Relaxed structures from a DFT study of one V atom on free-standing pristine monolayer GaS

They can include metastable forms and reference structures, such as a clean host or a free molecule. Learned potentials proposed many of the starting structures, and made any amorphous part.

A slab (Ga32S32V, net moment 3 μB), relaxed in r2SCAN+rVV10:
65
Lattice="14.3082 0 0 -7.1541 12.3913 0 0 0 19" pbc="T T F"
S 8.885 1.003 6.514
S 10.728 4.194 6.513
S 5.336 1.037 6.595
S 12.458 1.067 6.601
S -0.022 4.141 6.643
S 7.141 4.137 6.6
S 3.555 4.151 6.592
S 1.767 7.24 6.637
S 5.336 7.236 6.593
S -1.813 7.256 6.624
S 8.923 7.251 6.595
S -3.618 10.349 6.622
S -0.037 10.332 6.624
S 3.557 10.339 6.643
S 1.743 1.065 6.678
S 7.103 10.348 6.678
Ga 10.613 2.133 7.627
Ga -0.092 2.078 7.718
Ga 3.578 2.098 7.673
Ga 7.156 2.055 7.65
Ga -1.829 5.18 7.678
Ga 1.775 5.169 7.7
Ga 5.351 5.171 7.668
Ga 8.952 5.165 7.65
Ga 7.126 8.243 7.673
Ga -3.61 8.281 7.69
Ga -0.026 8.275 7.701
Ga 3.565 8.269 7.7
Ga -5.398 11.377 7.696
Ga -1.823 11.376 7.69
Ga 1.753 11.384 7.678
Ga 5.308 11.431 7.718
Ga 10.77 2.042 10.069
Ga 7.212 2.057 10.09
Ga 3.708 2.153 10.1
Ga 8.978 5.116 10.09
Ga -1.823 5.17 10.121
Ga 1.783 5.165 10.139
Ga 5.359 5.166 10.11
Ga 7.143 8.103 10.101
Ga -3.604 8.265 10.133
Ga -0.02 8.272 10.135
Ga 3.572 8.264 10.139
Ga -5.363 11.357 10.116
Ga -1.806 11.379 10.133
Ga 1.765 11.384 10.121
Ga -0.073 2.085 10.163
Ga 5.312 11.411 10.163
S 1.883 1.166 11.113
S 7.085 10.177 11.113
S 5.408 1.05 11.202
S 8.967 1.044 11.196
S 7.163 4.125 11.152
S 10.733 4.103 11.196
S -0.028 4.161 11.208
S 3.592 4.168 11.225
S -1.813 7.239 11.199
S 1.773 7.237 11.203
S 5.34 7.195 11.225
S 8.948 7.182 11.202
S -3.6 10.338 11.225
S -0.022 10.341 11.199
S 3.536 10.334 11.208
S 12.906 0.809 11.56
V -6.557 12.046 12.487

A slab (Ga32S32V, net moment 1 μB), relaxed in r2SCAN+rVV10:
65
Lattice="14.3082 0 0 -7.1541 12.3913 0 0 0 19" pbc="T T F"
S 1.87 0.958 6.778
S 12.438 0.987 6.827
S -0.026 4.24 6.779
S 5.359 1.028 7.041
S 7.13 4.127 7.009
S -1.8 7.229 7.032
S 1.78 7.227 7.041
S 5.35 7.211 7.009
S 8.918 7.215 6.993
S -3.583 10.317 7.031
S -0.001 10.327 6.995
S 8.945 1.036 7.05
S 3.54 4.111 7.093
S 10.72 4.119 7.056
S 3.58 10.328 7.05
S 7.138 10.324 7.055
Ga 0.012 2.073 7.625
Ga 3.496 2.014 8.088
Ga 10.776 2.034 8.091
Ga 7.143 2.071 8.098
Ga -1.757 5.141 8.057
Ga 1.702 5.121 8.089
Ga 5.355 5.158 8.109
Ga 8.911 5.162 8.09
Ga -3.608 8.244 8.076
Ga 7.136 8.237 8.089
Ga -0.004 8.277 8.091
Ga 3.575 8.25 8.098
Ga -1.778 11.349 8.091
Ga -5.37 11.399 8.056
Ga 1.772 11.351 8.101
Ga 5.36 11.414 8.091
Ga 0.518 2.365 9.924
Ga 3.514 2.034 10.546
Ga 7.149 2.068 10.524
Ga 1.729 5.125 10.547
Ga -1.794 5.174 10.524
Ga 5.362 5.162 10.546
Ga 8.908 5.163 10.526
Ga -3.606 8.246 10.498
Ga 7.135 8.233 10.526
Ga 0 8.28 10.528
Ga 3.575 8.257 10.524
Ga -5.36 11.351 10.523
Ga -1.773 11.351 10.528
Ga 1.776 11.352 10.538
Ga 10.778 2.038 10.551
Ga 5.364 11.416 10.55
S 5.383 1.026 11.587
S 8.936 1.041 11.582
S 3.549 4.116 11.582
S 7.142 4.124 11.622
S 10.721 4.131 11.566
S 1.79 7.249 11.587
S 5.353 7.223 11.622
S 8.928 7.221 11.607
S -1.82 7.25 11.566
S -3.575 10.29 11.565
S -0.003 10.326 11.629
S 3.58 10.319 11.582
S 7.149 10.32 11.565
S 1.996 0.837 11.881
S 12.36 0.942 11.853
S -0.067 4.409 11.882
V 0.049 2.093 12.222

A slab (Ga32S32V, net moment 3 μB), relaxed in r2SCAN+rVV10:
65
Lattice="14.3082 0 0 -7.1541 12.3913 0 0 0 19" pbc="T T F"
S 8.96 1.014 6.328
S 7.125 4.188 6.319
S 1.789 1.05 6.429
S 12.516 1.046 6.399
S 5.402 1.066 6.392
S -0.021 4.143 6.403
S 3.555 4.149 6.393
S 10.71 4.141 6.394
S -1.803 7.239 6.394
S 1.765 7.241 6.404
S 5.34 7.247 6.391
S 8.926 7.253 6.386
S -3.571 10.343 6.391
S -0.022 10.341 6.421
S 3.56 10.335 6.402
S 7.127 10.334 6.367
Ga 3.617 2.082 7.446
Ga 7.234 2.134 7.447
Ga 8.903 5.172 7.446
Ga -5.381 11.343 7.425
Ga -0.016 2.08 7.47
Ga 10.695 2.068 7.455
Ga -1.817 5.178 7.47
Ga 1.767 5.176 7.472
Ga 5.359 5.177 7.45
Ga -3.592 8.271 7.47
Ga -0.024 8.272 7.478
Ga 3.559 8.273 7.472
Ga 7.134 8.275 7.456
Ga -1.798 11.407 7.483
Ga 1.775 11.384 7.465
Ga 5.352 11.369 7.462
Ga 7.125 2.048 9.887
Ga -0.108 2.12 9.91
Ga 3.605 2.1 9.883
Ga 10.666 2.073 9.892
Ga 8.891 5.146 9.881
Ga -1.829 5.184 9.909
Ga 1.76 5.177 9.91
Ga 5.354 5.163 9.895
Ga -3.609 8.258 9.914
Ga -0.032 8.273 9.915
Ga 3.552 8.269 9.908
Ga 7.127 8.259 9.898
Ga -5.411 11.298 9.854
Ga -1.825 11.399 9.93
Ga 1.763 11.387 9.907
Ga 5.339 11.37 9.903
S 1.756 1.02 10.875
S 8.919 1.043 10.999
S 12.475 1.041 10.989
S 3.552 4.141 10.981
S 7.122 4.123 10.976
S 10.692 4.139 10.963
S -0.033 4.155 11.001
S -1.818 7.239 10.995
S 1.761 7.24 10.988
S 5.341 7.23 10.973
S 8.909 7.221 10.967
S -0.029 10.346 10.979
S 3.552 10.337 10.976
S 7.124 10.328 10.984
S -3.63 10.357 11.022
S 5.165 0.971 11.183
V 3.268 0.334 12.681

A slab (Ga32S32V, net moment 1 μB), relaxed in r2SCAN+rVV10:
65
Lattice="14.3082 0 0 -7.1541 12.3913 0 0 0 19" pbc="T T F"
S 1.824 1.007 6.523
S 7.194 10.307 6.522
S 5.394 1.028 6.622
S 12.479 1.055 6.588
S 3.583 4.125 6.607
S 7.157 4.128 6.614
S -0.008 4.152 6.561
S -1.782 7.208 6.606
S 1.793 7.225 6.601
S 5.373 7.225 6.607
S 8.96 7.205 6.621
S -3.534 10.301 6.599
S 0.021 10.33 6.606
S 3.553 10.321 6.56
S 9.017 1.073 6.803
S 10.733 4.046 6.803
Ga 3.573 2.047 7.646
Ga 0.022 2.06 7.558
Ga 7.167 8.273 7.645
Ga -5.34 11.343 7.61
Ga 5.38 11.34 7.558
Ga 7.151 2.088 7.734
Ga -1.768 5.163 7.723
Ga 1.778 5.156 7.664
Ga 5.371 5.159 7.686
Ga 8.92 5.154 7.733
Ga -3.556 8.238 7.688
Ga 0.003 8.259 7.677
Ga 3.578 8.272 7.664
Ga 1.799 11.341 7.722
Ga -1.759 11.351 7.688
Ga 10.835 2.005 7.992
Ga -0.109 1.913 9.97
Ga 5.443 11.527 9.97
Ga 3.582 2.087 10.094
Ga 1.741 5.134 10.099
Ga 5.35 5.171 10.128
Ga -3.552 8.226 10.129
Ga 7.137 8.245 10.093
Ga 0.002 8.26 10.119
Ga 3.578 8.315 10.099
Ga -5.275 11.306 10.05
Ga -1.747 11.353 10.129
Ga 7.106 2.095 10.157
Ga -1.784 5.149 10.153
Ga 8.892 5.19 10.157
Ga 1.803 11.361 10.153
Ga 10.822 2.014 10.557
S -0.016 4.004 11.132
S 3.678 10.401 11.131
S 1.793 0.953 11.178
S 5.315 1.03 11.207
S 8.814 1.013 11.246
S 3.546 4.128 11.182
S 7.112 4.154 11.246
S 10.683 4.253 11.246
S -1.763 7.219 11.218
S 1.798 7.222 11.162
S 5.351 7.255 11.182
S 8.918 7.273 11.207
S -3.53 10.299 11.183
S 0.021 10.308 11.218
S 7.225 10.36 11.179
V 13.756 0.317 11.919
S 11.916 1.383 12.478

A slab (Ga32S32V, net moment 3 μB), relaxed in r2SCAN+rVV10:
65
Lattice="14.3082 0 0 -7.1541 12.3913 0 0 0 19" pbc="T T F"
S 12.394 1.066 6.914
S 7.116 10.205 6.916
S 1.842 1.066 7.058
S 5.34 1.028 7.334
S 8.895 1.026 7.262
S 3.56 4.113 7.333
S 7.136 4.122 7.266
S 10.715 4.141 7.276
S -1.797 7.226 7.293
S 1.763 7.213 7.289
S 5.335 7.193 7.264
S 8.942 7.213 7.279
S -0.029 10.314 7.29
S -0.018 4.034 7.421
S -3.67 10.361 7.413
S 3.639 10.364 7.413
Ga -0.073 1.755 8.246
Ga 10.759 2.02 8.237
Ga 7.127 8.312 8.24
Ga -5.67 11.45 8.247
Ga 5.651 11.527 8.183
Ga 8.92 5.152 8.346
Ga 3.57 8.25 8.337
Ga 1.774 11.361 8.336
Ga 3.494 2.019 8.362
Ga 7.139 2.072 8.363
Ga -1.801 5.149 8.355
Ga 1.768 5.144 8.378
Ga 5.362 5.149 8.363
Ga -3.597 8.262 8.356
Ga -0.013 8.255 8.364
Ga -1.819 11.351 8.378
V 0.084 0.045 10.237
Ga 10.783 2.035 10.702
Ga 7.153 8.323 10.704
Ga 3.545 2.048 10.833
Ga 7.169 2.088 10.796
Ga -1.827 5.203 10.784
Ga 1.835 5.22 10.809
Ga 5.392 5.165 10.797
Ga 8.927 5.154 10.78
Ga -3.563 8.213 10.786
Ga 3.567 8.195 10.764
Ga 0.001 8.262 10.811
Ga 5.184 11.251 10.762
Ga -1.718 11.37 10.81
Ga 1.727 11.384 10.763
Ga 0.111 2.314 10.926
Ga -5.093 11.33 10.934
S 8.979 1.049 11.831
S 12.554 1.012 11.832
S 10.729 4.096 11.822
S 8.912 7.243 11.822
S 5.397 7.252 11.832
S 3.501 10.283 11.841
S 7.154 10.365 11.839
S 5.386 1.044 11.873
S 3.597 4.144 11.875
S 7.164 4.136 11.897
S 0.001 4.283 11.945
S -1.789 7.229 11.906
S 1.795 7.25 11.915
S 0.022 10.322 11.915
S -3.443 10.252 11.955
S 1.839 1.067 12.086

A slab (Ga32S32V, net moment 1 μB), relaxed in r2SCAN+rVV10:
65
Lattice="14.3082 0 0 -7.1541 12.3913 0 0 0 19" pbc="T T F"
S 12.518 1.034 7.107
S 1.83 1.021 7.153
S 5.364 1.034 7.201
S 8.899 1.021 7.155
S 3.574 4.131 7.216
S 7.153 4.131 7.215
S 0.009 4.173 7.154
S 10.718 4.173 7.156
S -1.79 7.224 7.223
S 1.787 7.229 7.201
S 5.364 7.229 7.215
S 8.94 7.228 7.201
S -3.582 10.328 7.223
S 0.002 10.329 7.223
S 3.545 10.296 7.155
S 7.183 10.295 7.156
Ga 0.125 2.138 8.213
Ga 10.606 2.137 8.212
Ga 5.364 11.217 8.212
Ga 3.58 2.061 8.28
Ga 7.147 2.061 8.28
Ga -1.79 5.14 8.278
Ga 1.784 5.171 8.281
Ga 5.364 5.163 8.283
Ga 8.942 5.171 8.28
Ga -3.583 8.259 8.283
Ga 0.002 8.259 8.283
Ga 3.568 8.259 8.28
Ga 7.159 8.258 8.281
Ga -5.387 11.371 8.278
Ga -1.79 11.364 8.283
Ga 1.807 11.37 8.278
V 12.52 1.034 9.5
Ga 3.58 2.06 10.719
Ga 7.147 2.061 10.719
Ga -1.79 5.14 10.722
Ga 1.785 5.171 10.72
Ga 5.364 5.163 10.717
Ga 8.942 5.171 10.719
Ga -3.583 8.259 10.716
Ga 0.002 8.259 10.717
Ga 3.568 8.259 10.72
Ga 7.159 8.259 10.72
Ga -5.387 11.371 10.722
Ga -1.79 11.364 10.716
Ga 1.807 11.37 10.722
Ga 0.125 2.138 10.787
Ga 10.606 2.137 10.788
Ga 5.364 11.217 10.787
S 1.829 1.021 11.846
S 5.364 1.034 11.798
S 8.898 1.022 11.844
S 3.574 4.13 11.784
S 7.153 4.13 11.785
S 0.009 4.173 11.846
S 10.718 4.173 11.844
S -1.79 7.224 11.777
S 1.787 7.229 11.799
S 5.364 7.229 11.785
S 8.94 7.229 11.799
S -3.582 10.329 11.776
S 0.002 10.329 11.777
S 3.545 10.296 11.845
S 7.183 10.296 11.844
S 12.518 1.034 11.893

A slab (Ga32S32V, net moment 5 μB), relaxed in r2SCAN+rVV10:
65
Lattice="14.3082 0 0 -7.1541 12.3913 0 0 0 19" pbc="T T F"
S 12.539 1.015 7.107
S 1.85 1.005 7.156
S 5.385 1.017 7.201
S 8.919 1.005 7.155
S 3.596 4.114 7.215
S 7.174 4.114 7.215
S 0.03 4.156 7.156
S 10.739 4.157 7.154
S -1.769 7.207 7.223
S 1.808 7.211 7.201
S 5.385 7.213 7.216
S 8.962 7.211 7.202
S -3.561 10.312 7.223
S 0.023 10.312 7.223
S 3.565 10.279 7.153
S 7.205 10.279 7.154
Ga 0.142 2.119 8.213
Ga 10.626 2.121 8.212
Ga 5.385 11.195 8.214
Ga 3.602 2.044 8.28
Ga 7.167 2.044 8.28
Ga -1.769 5.124 8.278
Ga 5.385 5.147 8.283
Ga 1.806 5.154 8.28
Ga 8.964 5.154 8.28
Ga -3.561 8.242 8.283
Ga 0.023 8.242 8.283
Ga 3.589 8.243 8.28
Ga 7.181 8.243 8.28
Ga -1.769 11.347 8.283
Ga -5.365 11.353 8.278
Ga 1.829 11.354 8.277
V 12.535 1.013 9.5
Ga 3.602 2.044 10.719
Ga 7.167 2.044 10.719
Ga -1.769 5.124 10.722
Ga 5.385 5.147 10.717
Ga 1.806 5.154 10.719
Ga 8.963 5.154 10.72
Ga -3.562 8.242 10.717
Ga 0.024 8.242 10.716
Ga 3.589 8.242 10.719
Ga 7.18 8.242 10.719
Ga -1.769 11.347 10.716
Ga -5.366 11.353 10.721
Ga 1.829 11.354 10.721
Ga 0.142 2.118 10.787
Ga 10.626 2.12 10.788
Ga 5.385 11.196 10.787
S 1.85 1.005 11.843
S 5.385 1.017 11.799
S 8.919 1.005 11.845
S 3.596 4.114 11.785
S 7.174 4.114 11.785
S 0.03 4.155 11.844
S 10.739 4.156 11.845
S -1.769 7.207 11.777
S 1.808 7.211 11.799
S 5.385 7.213 11.785
S 8.961 7.211 11.799
S -3.561 10.312 11.776
S 0.023 10.312 11.776
S 3.565 10.278 11.846
S 7.205 10.279 11.845
S 12.539 1.015 11.892

A slab (Ga32S32V, net moment 5 μB), relaxed in r2SCAN+rVV10:
65
Lattice="14.3082 0 0 -7.1541 12.3913 0 0 0 19" pbc="T T F"
S 3.031 10.024 6.893
S 12.506 1.346 7.279
S 7.447 10.167 7.262
S 5.305 1.027 7.423
S 8.918 1.055 7.359
S 3.534 4.096 7.422
S 7.14 4.133 7.382
S 0.001 4.198 7.388
S 10.699 4.165 7.423
S 1.698 7.127 7.353
S -1.823 7.213 7.405
S 5.362 7.215 7.353
S 8.955 7.19 7.419
S -3.506 10.301 7.384
S -0.133 10.313 7.354
S 1.681 0.978 7.568
Ga 4.744 10.983 7.836
Ga 3.483 8.169 8.336
Ga 1.657 11.342 8.34
V 6.687 12.114 8.343
Ga 3.547 2.059 8.546
Ga 7.12 2.073 8.454
Ga 10.713 2.092 8.48
Ga 1.768 5.144 8.523
Ga 5.346 5.148 8.451
Ga -1.812 5.171 8.503
Ga 8.921 5.157 8.496
Ga -3.585 8.245 8.5
Ga -0.037 8.248 8.451
Ga 7.166 8.246 8.467
Ga -1.814 11.365 8.525
Ga -0.066 2.3 8.618
Ga -5.177 11.2 8.608
Ga 5.693 11.566 10.663
Ga 3.62 8.339 10.774
Ga 1.868 11.374 10.778
Ga 7.156 2.081 10.894
Ga 10.78 2.081 10.922
Ga 5.371 5.175 10.89
Ga 8.945 5.175 10.923
Ga -3.556 8.286 10.949
Ga 0.024 8.285 10.886
Ga 7.184 8.312 10.91
Ga 3.58 2.078 10.973
Ga -1.765 5.183 10.953
Ga 1.802 5.2 10.958
Ga -5.301 11.31 11.042
Ga -1.756 11.368 10.96
Ga -0.024 2.161 11.052
S 3.766 10.446 11.68
S 8.957 1.017 11.903
S 1.858 7.318 11.923
S 5.352 7.269 11.896
S 0.104 10.355 11.927
S 1.787 1.042 12.011
S 5.389 1.05 12.012
S 7.15 4.141 11.982
S 3.596 4.16 12.01
S 10.735 4.151 11.994
S 8.952 7.24 11.988
S -1.752 7.26 11.991
S 12.523 1.104 12.079
S 0.027 4.24 12.107
S -3.479 10.31 12.101
S 7.209 10.312 12.064

A slab (Ga32S32V, net moment 5 μB), relaxed in r2SCAN+rVV10:
65
Lattice="14.3082 0 0 -7.1541 12.3913 0 0 0 19" pbc="T T F"
S 11.909 1.384 6.519
V 13.75 0.321 7.079
S 1.788 0.956 7.83
S 5.313 1.032 7.796
S 8.81 1.013 7.758
S 3.544 4.13 7.821
S 7.109 4.156 7.756
S 10.681 4.254 7.758
S -1.765 7.22 7.785
S 1.796 7.224 7.842
S 5.349 7.257 7.821
S 8.917 7.274 7.796
S -3.533 10.3 7.82
S 0.018 10.309 7.785
S 7.22 10.364 7.83
S -0.019 4.005 7.873
S 3.676 10.405 7.873
Ga 10.819 2.014 8.443
Ga 7.103 2.097 8.847
Ga 8.889 5.19 8.847
Ga 3.58 2.088 8.909
Ga 1.738 5.135 8.904
Ga -1.786 5.151 8.851
Ga 5.348 5.173 8.875
Ga -3.554 8.228 8.874
Ga 7.136 8.246 8.909
Ga -0.001 8.261 8.885
Ga 3.576 8.318 8.904
Ga -1.749 11.354 8.874
Ga 1.8 11.361 8.851
Ga -0.114 1.911 9.032
Ga -5.277 11.307 8.955
Ga 5.442 11.534 9.032
Ga 10.833 2.006 11.007
Ga 7.148 2.09 11.27
Ga -1.771 5.164 11.281
Ga 1.776 5.157 11.339
Ga 5.369 5.161 11.317
Ga 8.917 5.155 11.27
Ga -3.558 8.239 11.315
Ga 0 8.26 11.326
Ga 3.576 8.274 11.339
Ga 1.796 11.342 11.281
Ga -1.761 11.353 11.315
Ga 3.569 2.049 11.357
Ga 0.019 2.06 11.444
Ga 7.165 8.275 11.357
Ga -5.343 11.345 11.395
Ga 5.379 11.344 11.444
S 9.014 1.074 12.199
S 10.73 4.047 12.199
S 5.391 1.03 12.381
S 12.474 1.058 12.417
S 3.581 4.126 12.395
S 7.155 4.13 12.389
S -0.01 4.153 12.441
S -1.784 7.21 12.398
S 1.79 7.227 12.401
S 5.371 7.226 12.395
S 8.957 7.207 12.381
S -3.536 10.302 12.403
S 0.018 10.331 12.398
S 3.552 10.323 12.441
S 1.822 1.009 12.481
S 7.191 10.308 12.481

A slab (Ga32S32V, net moment 1 μB), relaxed in r2SCAN+rVV10:
65
Lattice="14.3082 0 0 -7.1541 12.3913 0 0 0 19" pbc="T T F"
S 12.374 0.981 6.677
S -0.029 4.279 6.684
S 1.783 1.037 6.882
S 8.874 1.034 6.9
S 7.108 4.151 6.919
S 10.684 4.158 6.891
S 1.779 7.243 6.943
S -1.824 7.284 6.905
S 8.902 7.26 6.922
S -0.036 10.345 6.927
S 3.558 10.325 6.943
S 5.353 7.237 6.964
S 5.284 1.055 7.072
S 3.548 4.085 7.051
S -3.638 10.384 7.072
S 7.179 10.377 7.053
Ga -0.161 2.155 7.562
Ga 10.702 2.061 7.906
Ga -1.799 5.188 7.912
Ga 7.131 2.099 8.015
Ga 1.721 5.163 7.983
Ga 5.348 5.172 8.049
Ga 8.897 5.19 7.983
Ga -3.617 8.264 8.019
Ga -0.024 8.283 7.997
Ga 3.563 8.268 8.026
Ga 1.756 11.367 7.995
Ga 5.329 11.418 7.981
Ga 7.138 8.274 8.05
Ga -1.789 11.358 8.087
Ga 3.458 2.031 8.172
Ga -5.393 11.48 8.174
Ga 0.108 1.973 9.909
Ga 7.199 2.087 10.434
Ga 10.736 2.092 10.359
Ga -1.807 5.139 10.364
Ga 1.757 5.132 10.437
Ga 8.896 5.191 10.424
Ga -3.574 8.214 10.439
Ga 0.001 8.256 10.437
Ga 1.79 11.359 10.435
Ga 5.369 11.401 10.436
Ga 5.355 5.159 10.485
Ga 3.578 8.257 10.457
Ga 7.153 8.276 10.487
Ga -1.746 11.332 10.514
Ga 3.503 1.955 10.673
Ga -5.312 11.496 10.676
S 10.709 4.141 11.438
S 5.49 1.033 11.535
S 8.99 1.046 11.478
S 12.489 1.081 11.492
S -0.05 4.109 11.482
S 3.539 4.128 11.543
S 7.154 4.138 11.542
S -1.776 7.177 11.481
S 1.784 7.205 11.5
S 8.935 7.226 11.543
S -3.52 10.224 11.537
S 3.59 10.338 11.498
S 7.134 10.367 11.542
S 5.358 7.234 11.551
S 0.048 10.297 11.556
V 0.388 1.825 12.246
S 2.409 0.687 12.323

A slab (Ga32S32V, net moment 1 μB), relaxed in r2SCAN+rVV10:
65
Lattice="14.3082 0 0 -7.1541 12.3913 0 0 0 19" pbc="T T F"
S 1.809 1.186 6.678
S -3.44 10.277 6.68
S 5.405 1.061 6.892
S 8.982 1.054 6.919
S 0.002 4.147 6.942
S 3.606 4.189 6.9
S 7.188 4.162 6.918
S -1.778 7.23 6.942
S 1.816 7.25 6.925
S 0.06 10.33 6.901
S 7.155 10.332 6.882
S 10.737 4.139 6.962
S 12.543 0.988 7.051
S 5.419 7.289 7.069
S 8.911 7.278 7.051
S 3.651 10.351 7.068
Ga -5.212 11.454 7.56
Ga 3.579 2.094 7.908
Ga -1.768 11.355 7.909
Ga 0.062 2.067 7.982
Ga 7.192 2.093 7.982
Ga 10.742 2.075 8.048
Ga -1.783 5.172 8.025
Ga 1.805 5.188 7.994
Ga 5.399 5.168 8.014
Ga 8.952 5.176 8.048
Ga -3.55 8.321 7.982
Ga 0.025 8.271 7.995
Ga 1.805 11.393 8.015
Ga 3.57 8.263 8.083
Ga 7.176 8.383 8.172
Ga 5.476 11.324 8.172
Ga -5.494 11.298 9.908
Ga 0.028 2.039 10.437
Ga 3.589 2.046 10.36
Ga 7.194 2.094 10.422
Ga 5.355 5.116 10.433
Ga 1.781 5.162 10.434
Ga -3.592 8.307 10.437
Ga -0.01 8.264 10.435
Ga -1.806 11.387 10.361
Ga 1.738 11.381 10.434
Ga 10.737 2.061 10.484
Ga -1.799 5.164 10.456
Ga 8.937 5.177 10.484
Ga 3.526 8.237 10.511
Ga 7.09 8.39 10.673
Ga 5.443 11.247 10.673
S 5.38 1.046 11.436
S 1.836 1.031 11.496
S 8.937 1.041 11.541
S 12.555 1.031 11.541
S -0.003 4.113 11.497
S 3.558 4.083 11.478
S 7.154 4.129 11.541
S 10.732 4.137 11.55
S 5.299 7.124 11.532
S -1.811 7.244 11.497
S 8.954 7.267 11.541
S -0.056 10.342 11.479
S 3.45 10.329 11.533
S -3.565 10.378 11.493
S 1.732 7.202 11.554
V -5.77 11.134 12.242
S 6.531 9.97 12.322

A slab (Ga32S32V, net moment 1 μB), relaxed in r2SCAN+rVV10:
65
Lattice="14.3082 0 0 -7.1541 12.3913 0 0 0 19" pbc="T T F"
S 12.39 1.107 6.912
S 1.879 1.029 6.959
S 7.201 10.25 6.961
S 5.383 1.037 7.229
S 7.144 4.136 7.236
S 8.947 7.211 7.23
S 8.929 1.037 7.302
S 3.565 4.148 7.252
S 10.72 4.14 7.302
S -1.765 7.202 7.257
S 1.786 7.229 7.282
S 5.346 7.23 7.253
S -3.575 10.324 7.304
S 0.034 10.318 7.256
S -0.001 4.023 7.387
S 3.669 10.38 7.387
Ga -5.498 11.435 8.135
Ga -0.032 1.727 8.209
Ga 3.531 2.036 8.228
Ga 7.157 8.316 8.229
Ga 5.639 11.555 8.21
Ga 10.793 2.03 8.296
Ga 7.139 2.085 8.331
Ga 1.771 5.144 8.339
Ga 5.362 5.164 8.32
Ga 8.918 5.167 8.332
Ga -3.573 8.232 8.297
Ga -0.001 8.261 8.337
Ga 3.584 8.284 8.339
Ga -1.762 11.368 8.296
Ga 1.816 11.361 8.349
Ga -1.777 5.137 8.35
V 14.118 0.11 10.226
Ga 3.507 2.049 10.682
Ga -3.589 8.214 10.726
Ga 7.133 8.327 10.684
Ga -5.22 11.272 10.692
Ga -1.754 11.392 10.725
Ga 7.112 2.1 10.763
Ga 10.748 2.055 10.78
Ga -1.85 5.231 10.784
Ga 1.797 5.208 10.77
Ga 5.355 5.168 10.757
Ga 8.891 5.181 10.764
Ga 3.542 8.229 10.77
Ga -0.024 8.275 10.783
Ga 1.699 11.377 10.783
Ga -0.157 2.358 10.929
Ga 5.036 11.345 10.93
S 1.739 0.988 11.777
S 5.307 1.053 11.801
S 8.9 1.059 11.827
S 3.557 4.107 11.806
S 10.687 4.153 11.828
S 5.375 7.256 11.806
S 8.896 7.267 11.803
S -3.534 10.301 11.784
S 7.168 10.388 11.78
S 7.121 4.149 11.865
S 1.766 7.241 11.879
S -1.822 7.266 11.88
S -0.049 10.336 11.881
S -0.024 4.315 11.963
S 3.405 10.253 11.961
S 12.413 1.093 12.088
